Relaxed point defects in CaTi3O7 (Pnma)

Each is one defect in a periodic cell, named by the atoms that it adds and removes. Nearby atoms may have rearranged, and its site needn't be the most stable one. Unless it was free, the lattice is the bulk crystal's, which may come from another functional.

Ti in place of one O atom (Ca8O55Ti25, charge +4), loosely relaxed in r2SCAN:
88
Lattice="0 0 -10.7507 10.2818 0 -5.3754 0 -10.5527 -5.3754" pbc="T T T"
O 10.11 -9.916 -20.344
Ti 8.527 -10.329 -20.071
O 7.763 -9.236 -18.603
O 10.113 -7.967 -17.444
Ti 8.343 -7.878 -17.329
O 2.478 -9.253 -16.474
O 7.521 -9.187 -16.114
O 7.599 -6.526 -16.111
O 7.795 -3.908 -15.925
Ca 5.824 -7.832 -15.104
Ti 3.168 -10.305 -14.948
Ti 3.167 -5.485 -14.77
O 4.755 -9.778 -14.715
O 9.87 -9.63 -14.723
O 9.931 -5.755 -14.72
Ti 8.298 -5.401 -14.657
O 5.554 -2.156 -14.653
Ti 8.31 -10.231 -14.642
O 4.805 -5.876 -14.633
Ti 7.312 -2.539 -14.64
O 2.089 -9.308 -13.653
O 2.638 -3.983 -13.562
O 2.182 -6.615 -13.493
O 7.791 -3.907 -13.381
O 8.047 -1.251 -13.403
O 7.398 -9.235 -13.199
O 7.516 -6.502 -13.231
Ti 1.673 -7.981 -12.246
Ti 1.768 -5.133 -12.164
Ca 4.324 -2.667 -12.211
O 5.545 -0.646 -12.173
O 0.157 -4.659 -12.126
Ti 7.154 -0.193 -11.994
Ti 8.033 -7.856 -11.924
O 9.75 -7.879 -11.92
Ti 7.038 -5.015 -11.934
O 5.413 -4.617 -11.868
Ca 9.579 -2.624 -11.79
O 2.655 -9.326 -11.228
O 2.851 -1.263 -10.945
O 2.111 -6.72 -10.773
O 2.782 -4.073 -10.846
O 7.484 -9.28 -10.646
O 7.482 -6.508 -10.622
O 7.939 -3.952 -10.571
O 7.922 -1.197 -10.535
Ti 3.219 -8.295 -9.81
O 0.45 -2.563 -9.802
O 4.485 -6.753 -9.731
Ti 2.129 -2.627 -9.67
Ti 3.122 -5.556 -9.58
O 4.7 -9.555 -9.548
O 10.102 -5.889 -9.505
Ti 8.514 -5.41 -9.319
Ti 7.295 -2.592 -9.265
O 5.605 -2.628 -9.202
Ca 6.218 -7.891 -8.971
Ca 0.392 -7.7 -8.573
O 2.823 -1.3 -8.366
O 2.768 -4.013 -8.312
O 2.441 -8.985 -8.243
O 2.375 -6.504 -8.028
O 7.999 -3.939 -8.017
O 7.881 -1.198 -7.95
O 7.76 -6.534 -7.855
Ca 4.401 -2.733 -7.19
Ti 2.03 -0.298 -6.92
Ti 3.223 -7.814 -6.754
Ti 1.977 -4.988 -6.805
O 5.501 -4.719 -6.846
O 0.338 -4.615 -6.799
O 4.945 -7.852 -6.719
Ti 7.147 -5.015 -6.652
O 0.405 -0.693 -6.746
Ti 7.06 -0.18 -6.559
Ca 9.616 -2.542 -6.547
O 5.421 -0.737 -6.24
O 2.992 -1.439 -5.572
O 2.478 -6.545 -5.53
O 2.822 -4.013 -5.377
O 7.995 -1.233 -5.209
Ca 0.808 -7.906 -4.544
Ti 4.399 -0.75 -4.493
O 0.426 -2.581 -4.293
Ti 2.112 -2.651 -4.169
O 3.092 -1.254 -3.056
O 0.576 -0.677 -1.734
Ti 2.172 -0.178 -1.705

Ti in place of one O atom (Ca8O55Ti25, charge +6), loosely relaxed in r2SCAN:
88
Lattice="0 0 -10.7507 10.2818 0 -5.3754 0 -10.5527 -5.3754" pbc="T T T"
Ti 8.212 -10.229 -19.734
O 9.781 -9.625 -19.154
O 7.236 -9.209 -18.347
Ti 8.058 -7.788 -17.22
O 9.842 -7.955 -17.073
O 2.472 -9.429 -16.479
O 7.534 -6.52 -15.96
O 7.508 -9.233 -15.837
O 7.785 -3.912 -15.842
O 10.074 -10.037 -15.403
Ca 0.872 -7.919 -15.187
Ti 3.298 -5.531 -15.042
O 4.92 -5.907 -14.845
O 10.054 -5.712 -14.791
Ti 8.432 -5.333 -14.583
Ti 8.495 -10.419 -14.502
Ti 7.144 -2.565 -14.499
Ca 6.095 -7.732 -14.361
O 5.458 -2.573 -14.435
O 3.08 -9.527 -13.785
O 2.651 -4.088 -13.78
O 2.426 -6.711 -13.672
O 7.968 -3.885 -13.286
O 7.732 -9.286 -13.158
O 7.698 -6.498 -13.169
O 7.581 -1.1 -13.12
Ca 4.215 -2.844 -12.478
Ti 3.209 -7.904 -12.421
O 4.894 -7.84 -12.361
Ti 1.806 -5.188 -12.37
O 0.225 -4.667 -12.175
O 5.523 -4.58 -12.002
Ti 7.133 -5.02 -11.887
Ca 9.598 -2.736 -11.915
Ti 0.236 -9.722 -11.785
O 9.995 -7.961 -11.84
Ti 8.303 -7.86 -11.839
Ti 6.807 -0.032 -11.632
O 2.103 -9.384 -11.374
O 2.435 -6.676 -11.076
O 2.644 -1.394 -11.117
O 2.725 -4.103 -11.021
O 5.111 -0.122 -10.93
O 7.631 -6.507 -10.592
O 7.608 -9.205 -10.499
O 8.031 -3.953 -10.504
O 7.827 -1.139 -10.448
Ti 3.492 -0.06 -10.049
Ti 2.063 -2.798 -9.756
Ti 3.142 -10.329 -9.703
O 4.68 -9.684 -9.691
Ti 3.273 -5.53 -9.685
O 0.385 -2.595 -9.701
O 4.902 -5.864 -9.555
Ca 0.789 -7.667 -9.477
O 10.133 -5.971 -9.308
Ca 5.927 -7.796 -9.184
Ti 8.536 -5.451 -9.232
O 5.628 -2.702 -9.188
Ti 7.305 -2.676 -9.207
O 3.106 -1.467 -8.677
O 2.715 -4.058 -8.419
O 2.221 -9.278 -8.327
O 2.421 -6.598 -8.261
O 7.975 -3.975 -7.923
O 7.949 -1.263 -7.92
O 7.659 -6.541 -7.797
Ti 2.58 -0.452 -7.231
O 4.755 -7.995 -7.077
Ca 4.526 -2.841 -7.131
O 0.802 -0.799 -7.096
Ti 3.078 -7.95 -7.009
Ti 1.954 -5.116 -6.955
O 0.33 -4.717 -6.806
O 5.511 -0.639 -6.771
O 5.456 -4.785 -6.707
Ti 7.097 -5.024 -6.542
Ti 7.104 -0.182 -6.471
Ca 9.481 -2.641 -6.367
O 2.484 -6.629 -5.693
O 3.07 -1.303 -5.651
O 2.882 -4.045 -5.604
O 7.878 -1.165 -4.953
O 0.541 -2.525 -4.573
Ti 2.204 -2.695 -4.375
O 2.749 -1.25 -3.08
O 0.118 -0.562 -1.777
Ti 1.779 -0.224 -1.735

Ti in place of one O atom (Ca8O55Ti25, charge +3, atomic moments summing to 2.5 μB), loosely relaxed in r2SCAN:
88
Lattice="0 0 -10.7507 10.2818 0 -5.3754 0 -10.5527 -5.3754" pbc="T T T"
O 9.865 -9.789 -20.214
Ti 8.316 -10.347 -20.005
O 7.532 -9.274 -18.595
Ti 8.292 -7.917 -17.305
O 9.969 -7.933 -17.177
Ca 9.658 -2.744 -17.182
O 2.526 -9.232 -16.294
O 7.575 -6.569 -16.06
O 7.47 -9.267 -16.044
O 7.925 -4.019 -15.896
Ti 3.259 -5.437 -14.96
Ca 5.966 -7.814 -14.908
Ti 3.161 -10.286 -14.78
O 4.873 -5.898 -14.833
Ti 8.368 -10.327 -14.676
O 9.939 -9.759 -14.665
O 10.014 -5.903 -14.688
Ti 8.393 -5.498 -14.633
Ti 7.258 -2.688 -14.573
O 5.57 -2.589 -14.524
O 2.743 -3.986 -13.679
O 2.395 -6.573 -13.599
O 1.9 -9.332 -13.54
O 4.349 -8.939 -13.384
O 7.479 -6.616 -13.264
O 7.886 -4.046 -13.318
O 7.872 -1.29 -13.342
O 7.309 -9.363 -13.211
Ti 2.8 -8.018 -12.437
Ca 4.363 -2.63 -12.402
Ti 1.978 -5.093 -12.244
O 0.344 -4.736 -12.147
O 5.365 -4.681 -12.077
Ti 8.14 -7.918 -11.961
Ti 6.979 -5.122 -11.962
O 5.392 -0.577 -11.974
Ti 7.043 -0.218 -11.954
O 9.824 -7.979 -11.903
Ti 5.37 -9.404 -11.828
Ca 9.436 -2.74 -11.805
O 2.198 -9.304 -10.995
O 2.505 -6.602 -11.024
O 2.827 -3.995 -10.87
O 7.324 -9.376 -10.756
O 2.851 -1.227 -10.785
O 7.497 -6.622 -10.665
O 7.801 -4.039 -10.555
O 7.87 -1.27 -10.539
O 4.701 -9.48 -10.02
O 0.474 -2.654 -9.708
Ti 3.12 -10.279 -9.623
Ca 0.824 -7.831 -9.631
Ti 3.301 -5.492 -9.588
Ti 2.153 -2.634 -9.593
O 4.929 -5.907 -9.476
O 10.026 -5.901 -9.428
Ti 8.408 -5.496 -9.295
Ti 7.283 -2.669 -9.246
O 5.611 -2.516 -9.038
Ca 5.952 -7.801 -8.882
O 2.803 -4.006 -8.309
O 2.451 -9.249 -8.165
O 2.445 -6.566 -8.179
O 2.732 -1.244 -8.219
O 7.994 -4.003 -7.989
O 8.162 -1.334 -8.028
O 7.651 -6.561 -7.846
Ca 4.351 -2.694 -6.98
Ti 3.114 -7.878 -6.866
Ti 1.941 -5.052 -6.905
Ti 1.682 -0.246 -6.874
O 4.825 -7.898 -6.808
O 0.324 -4.631 -6.815
O 0.087 -0.737 -6.79
O 5.51 -4.622 -6.674
Ti 7.13 -5.051 -6.593
O 5.619 -0.746 -6.633
Ti 7.386 -0.452 -6.606
O 2.441 -6.527 -5.621
O 2.806 -3.958 -5.504
O 2.736 -1.206 -5.471
O 8.042 -1.357 -5.131
Ca 0.754 -7.881 -4.435
O 0.407 -2.641 -4.317
Ti 2.09 -2.629 -4.222
O 2.781 -1.217 -2.943
O 0.39 -0.684 -1.379
Ti 1.996 -0.206 -1.446

Ti in place of one O atom (Ca8O55Ti25, charge +1, atomic moments summing to 0.9 μB), loosely relaxed in r2SCAN:
88
Lattice="0 0 -10.7507 10.2818 0 -5.3754 0 -10.5527 -5.3754" pbc="T T T"
O 9.853 -9.804 -20.215
Ti 8.289 -10.336 -20.019
O 7.5 -9.26 -18.588
Ti 8.216 -7.917 -17.288
O 9.89 -7.949 -17.158
O 2.531 -9.218 -16.262
O 7.415 -9.257 -16.025
O 7.56 -6.547 -16.032
O 7.955 -4.011 -15.89
Ti 3.26 -5.464 -14.975
O 4.886 -5.906 -14.873
Ca 6.006 -7.807 -14.789
Ti 3.123 -10.219 -14.704
O 10.042 -5.922 -14.706
Ti 8.343 -10.318 -14.639
O 9.918 -9.748 -14.649
Ti 8.43 -5.476 -14.628
Ti 7.281 -2.659 -14.566
O 5.588 -2.594 -14.511
O 2.77 -4.012 -13.687
O 1.854 -9.334 -13.573
O 4.39 -9.199 -13.605
O 2.434 -6.604 -13.621
O 7.517 -6.576 -13.257
O 7.934 -4.023 -13.308
O 7.868 -1.278 -13.32
O 7.284 -9.319 -13.211
Ti 2.925 -8.058 -12.433
Ca 4.367 -2.633 -12.414
Ti 1.999 -5.125 -12.266
O 0.371 -4.726 -12.153
O 5.402 -4.647 -12.077
Ti 7.014 -5.1 -11.958
O 5.383 -0.585 -11.987
Ti 5.404 -9.451 -11.895
O 9.792 -8.014 -11.854
Ti 8.105 -7.917 -11.939
Ti 7.03 -0.201 -11.945
Ca 9.44 -2.723 -11.769
O 2.22 -9.299 -11.038
O 2.545 -6.615 -11.046
O 2.834 -3.99 -10.892
O 7.287 -9.324 -10.722
O 7.496 -6.582 -10.652
O 2.905 -1.191 -10.736
O 7.825 -4.021 -10.536
O 7.851 -1.26 -10.535
O 4.721 -9.51 -10.039
Ca 0.847 -7.862 -9.695
O 0.493 -2.653 -9.739
Ti 3.15 -10.298 -9.634
Ti 3.297 -5.489 -9.6
Ti 2.174 -2.625 -9.614
O 4.932 -5.866 -9.452
O 10.011 -5.917 -9.396
Ti 8.398 -5.483 -9.271
Ti 7.289 -2.64 -9.221
Ca 5.946 -7.807 -8.957
O 5.61 -2.523 -9.032
O 2.795 -3.991 -8.319
O 2.434 -9.254 -8.161
O 2.423 -6.552 -8.209
O 2.693 -1.231 -8.215
O 8.002 -3.998 -7.966
O 8.159 -1.327 -8.025
O 7.609 -6.543 -7.834
Ca 4.308 -2.683 -6.982
Ti 3.092 -7.891 -6.898
O 4.804 -7.898 -6.9
Ti 1.935 -5.055 -6.916
Ti 1.668 -0.242 -6.852
O 0.317 -4.618 -6.818
O 0.065 -0.726 -6.761
O 5.514 -4.574 -6.651
Ti 7.125 -5.037 -6.57
O 5.543 -0.8 -6.63
Ti 7.321 -0.435 -6.589
Ca 9.656 -2.717 -6.45
O 2.416 -6.524 -5.639
O 2.797 -3.97 -5.513
O 2.696 -1.254 -5.485
O 8.038 -1.359 -5.109
Ca 0.753 -7.89 -4.427
O 0.41 -2.666 -4.291
Ti 2.101 -2.635 -4.215
O 2.808 -1.26 -2.916
O 0.458 -0.704 -1.373
Ti 2.059 -0.199 -1.443

Ti in place of one O atom (Ca8O55Ti25, charge +5, atomic moments summing to 0.9 μB), loosely relaxed in r2SCAN:
88
Lattice="0 0 -10.7507 10.2818 0 -5.3754 0 -10.5527 -5.3754" pbc="T T T"
O 10.137 -9.932 -20.35
Ti 8.548 -10.336 -20.079
O 7.788 -9.233 -18.611
O 10.13 -7.935 -17.465
Ti 8.351 -7.871 -17.331
O 2.485 -9.252 -16.453
O 7.532 -9.186 -16.122
O 7.604 -6.528 -16.115
O 7.798 -3.909 -15.928
Ca 5.858 -7.843 -15.068
Ti 3.164 -10.303 -14.935
Ti 3.181 -5.472 -14.794
O 4.747 -9.784 -14.691
O 9.878 -9.662 -14.727
O 4.81 -5.878 -14.661
O 9.935 -5.76 -14.723
Ti 8.303 -5.403 -14.661
Ti 8.311 -10.244 -14.649
Ti 7.321 -2.549 -14.641
O 5.548 -2.182 -14.642
O 2.095 -9.297 -13.6
O 2.647 -3.977 -13.564
O 2.18 -6.577 -13.467
O 7.788 -3.909 -13.381
O 8.051 -1.254 -13.411
O 7.392 -9.24 -13.208
O 7.502 -6.505 -13.241
Ti 1.675 -7.953 -12.27
Ti 1.784 -5.065 -12.183
Ca 4.362 -2.648 -12.18
O 5.542 -0.612 -12.205
O 0.172 -4.62 -12.143
O 9.757 -7.876 -11.956
Ti 7.158 -0.184 -12.006
Ti 8.039 -7.857 -11.946
Ti 7.027 -5.025 -11.936
O 5.397 -4.636 -11.862
Ca 9.553 -2.636 -11.799
O 2.52 -9.298 -11.156
O 2.853 -1.265 -10.919
O 2.119 -6.704 -10.787
O 2.768 -4.079 -10.825
O 7.504 -9.282 -10.654
O 7.488 -6.513 -10.63
O 7.926 -3.955 -10.577
O 7.907 -1.2 -10.544
Ti 3.272 -8.355 -9.772
O 0.428 -2.559 -9.795
O 4.464 -6.787 -9.707
Ti 2.103 -2.618 -9.655
O 4.712 -9.566 -9.57
Ti 3.129 -5.552 -9.565
O 10.105 -5.876 -9.503
Ti 8.512 -5.403 -9.324
Ti 7.281 -2.595 -9.274
O 5.588 -2.628 -9.227
Ca 6.258 -7.887 -8.989
Ca 0.405 -7.719 -8.612
O 2.768 -4.021 -8.316
O 2.793 -1.292 -8.348
O 2.472 -8.993 -8.218
O 2.38 -6.505 -8.038
O 7.986 -3.939 -8.022
O 7.868 -1.202 -7.951
O 7.764 -6.532 -7.857
Ca 4.412 -2.736 -7.204
Ti 2.014 -0.317 -6.886
Ti 1.969 -4.987 -6.802
O 5.491 -4.724 -6.849
O 0.335 -4.61 -6.802
O 0.395 -0.708 -6.751
O 4.949 -7.857 -6.725
Ti 3.234 -7.814 -6.738
Ti 7.139 -5.017 -6.654
Ca 9.588 -2.522 -6.556
Ti 7.057 -0.179 -6.561
O 5.415 -0.744 -6.221
O 2.992 -1.437 -5.56
O 2.471 -6.538 -5.526
O 2.819 -4.006 -5.375
O 7.992 -1.233 -5.213
Ca 0.766 -7.899 -4.586
Ti 4.42 -0.791 -4.48
O 0.419 -2.575 -4.3
Ti 2.099 -2.64 -4.167
O 3.101 -1.258 -3.047
O 0.59 -0.685 -1.733
Ti 2.182 -0.188 -1.689

Ti in place of one Ca atom (Ca7O56Ti25, charge +2), loosely relaxed in r2SCAN:
88
Lattice="0 0 -10.7507 10.2818 0 -5.3754 0 -10.5527 -5.3754" pbc="T T T"
O 10.054 -9.375 -20.169
Ti 8.494 -10.268 -19.96
O 7.615 -9.29 -18.59
Ti 8.212 -7.927 -17.215
O 9.879 -7.928 -17.077
O 2.175 -9.212 -16.323
O 7.507 -9.302 -15.99
O 7.507 -6.551 -15.991
O 7.917 -3.989 -15.876
Ti 3.17 -10.316 -14.938
O 4.777 -9.838 -14.931
O 4.763 -6.034 -14.931
Ti 3.158 -5.551 -14.935
O 9.995 -9.891 -14.679
O 9.992 -5.976 -14.673
Ti 8.392 -10.369 -14.602
Ti 8.392 -5.487 -14.601
Ti 7.295 -2.619 -14.558
Ca 5.917 -7.93 -14.497
O 5.616 -2.611 -14.46
O 2.746 -4.04 -13.69
O 2.356 -9.293 -13.522
O 2.337 -6.583 -13.527
O 7.94 -3.997 -13.293
O 8.025 -1.229 -13.334
O 7.571 -9.274 -13.145
O 7.564 -6.58 -13.147
O 4.743 -7.93 -12.398
Ca 4.328 -2.64 -12.408
Ti 3.053 -7.934 -12.288
Ti 1.913 -5.1 -12.258
O 0.28 -4.676 -12.268
O 5.483 -4.563 -11.975
O 5.493 -0.723 -12.027
Ti 8.139 -7.926 -11.88
Ti 7.08 -5.052 -11.896
Ti 7.09 -0.243 -11.918
O 9.941 -7.921 -11.75
Ca 9.517 -2.619 -11.805
O 2.417 -9.306 -10.971
O 2.42 -6.563 -10.968
O 2.781 -3.995 -10.879
O 2.754 -1.233 -10.885
O 7.545 -9.265 -10.589
O 7.542 -6.59 -10.592
O 7.915 -1.313 -10.5
O 7.975 -4.1 -10.449
Ca 0.845 -7.932 -9.703
O 0.412 -2.615 -9.718
Ti 3.243 -10.382 -9.572
Ti 3.247 -5.488 -9.569
Ti 2.101 -2.639 -9.624
O 4.846 -9.897 -9.466
O 4.852 -5.969 -9.463
O 10.054 -6.45 -9.426
Ti 8.481 -5.58 -9.21
Ti 7.295 -2.68 -9.18
Ca 5.916 -7.934 -9.056
O 5.616 -2.69 -9.078
O 2.688 -4.011 -8.302
O 2.76 -1.278 -8.319
O 2.367 -9.299 -8.162
O 2.366 -6.567 -8.159
O 8.028 -4.072 -7.959
O 7.943 -1.305 -7.918
O 7.611 -6.564 -7.84
O 4.699 -7.936 -6.978
Ca 4.333 -2.667 -7.026
Ti 3.01 -7.935 -6.94
Ti 1.842 -5.081 -6.895
O 0.285 -0.642 -6.919
Ti 1.919 -0.221 -6.89
O 0.228 -4.64 -6.774
O 5.492 -4.587 -6.647
O 5.495 -0.75 -6.587
Ti 7.092 -5.061 -6.541
Ti 7.09 -0.252 -6.517
Ca 9.523 -2.687 -6.425
O 2.163 -6.655 -5.569
O 2.746 -4.083 -5.507
O 2.78 -1.325 -5.506
O 7.99 -1.201 -5.072
Ti 0.636 -7.911 -4.807
O 0.403 -2.695 -4.342
Ti 2.092 -2.677 -4.246
O 2.68 -1.304 -2.928
Ti 1.843 -0.228 -1.516
O 0.227 -0.659 -1.384

Ti in place of one Ca atom (Ca7O56Ti25, charge +1, atomic moments summing to 0.9 μB), loosely relaxed in r2SCAN:
88
Lattice="0 0 -10.7507 10.2818 0 -5.3754 0 -10.5527 -5.3754" pbc="T T T"
O 10.03 -9.492 -20.159
Ti 8.475 -10.278 -19.972
O 7.597 -9.295 -18.575
Ti 8.205 -7.93 -17.22
O 9.874 -7.928 -17.067
O 2.232 -9.241 -16.34
O 7.505 -9.305 -15.987
O 7.5 -6.557 -15.987
O 7.91 -3.999 -15.874
Ti 3.175 -10.311 -14.945
O 4.783 -9.833 -14.904
O 4.785 -6.021 -14.905
Ti 3.178 -5.54 -14.946
O 9.997 -9.893 -14.69
O 9.995 -5.969 -14.69
Ti 8.393 -10.369 -14.597
Ti 8.391 -5.495 -14.6
Ti 7.296 -2.626 -14.56
Ca 5.939 -7.929 -14.481
O 5.613 -2.616 -14.46
O 2.747 -4.029 -13.691
O 2.332 -9.287 -13.54
O 2.332 -6.573 -13.544
O 7.95 -4 -13.299
O 8.018 -1.254 -13.325
O 7.57 -9.293 -13.155
O 7.568 -6.57 -13.157
O 4.722 -7.927 -12.402
Ca 4.333 -2.641 -12.404
Ti 3.032 -7.929 -12.302
Ti 1.911 -5.091 -12.264
O 0.285 -4.653 -12.241
O 5.481 -4.567 -11.993
O 5.495 -0.722 -12.023
Ti 8.169 -7.929 -11.863
Ti 7.08 -5.058 -11.901
Ti 7.097 -0.246 -11.92
Ca 9.504 -2.636 -11.803
O 9.899 -7.926 -11.706
O 2.407 -9.301 -10.981
O 2.408 -6.562 -10.98
O 2.786 -3.998 -10.883
O 2.777 -1.251 -10.885
O 7.512 -9.28 -10.592
O 7.502 -6.583 -10.596
O 7.967 -4.079 -10.466
O 7.915 -1.312 -10.495
Ca 0.835 -7.931 -9.691
O 0.419 -2.617 -9.72
Ti 3.237 -10.369 -9.576
Ti 3.236 -5.495 -9.573
Ti 2.108 -2.639 -9.626
O 4.841 -9.886 -9.473
O 4.84 -5.977 -9.469
O 10.022 -6.362 -9.411
Ti 8.464 -5.587 -9.222
Ti 7.296 -2.685 -9.179
Ca 5.93 -7.933 -9.067
O 5.614 -2.689 -9.081
O 2.707 -4.009 -8.306
O 2.748 -1.275 -8.317
O 2.356 -9.295 -8.176
O 2.348 -6.566 -8.175
O 8.015 -4.06 -7.948
O 7.954 -1.31 -7.92
O 7.587 -6.569 -7.824
O 4.686 -7.925 -6.99
Ca 4.332 -2.66 -7.028
Ti 2.997 -7.928 -6.93
Ti 1.863 -5.081 -6.893
O 0.282 -0.659 -6.87
Ti 1.908 -0.22 -6.89
O 0.251 -4.629 -6.785
O 5.486 -4.584 -6.651
O 5.488 -0.739 -6.614
Ti 7.085 -5.066 -6.545
Ti 7.088 -0.25 -6.523
Ca 9.507 -2.677 -6.429
O 2.229 -6.615 -5.586
O 2.769 -4.054 -5.511
O 2.785 -1.312 -5.509
O 7.975 -1.231 -5.09
Ti 0.7 -7.925 -4.684
O 0.413 -2.688 -4.341
Ti 2.102 -2.668 -4.25
O 2.709 -1.3 -2.934
Ti 1.871 -0.229 -1.517
O 0.259 -0.683 -1.406
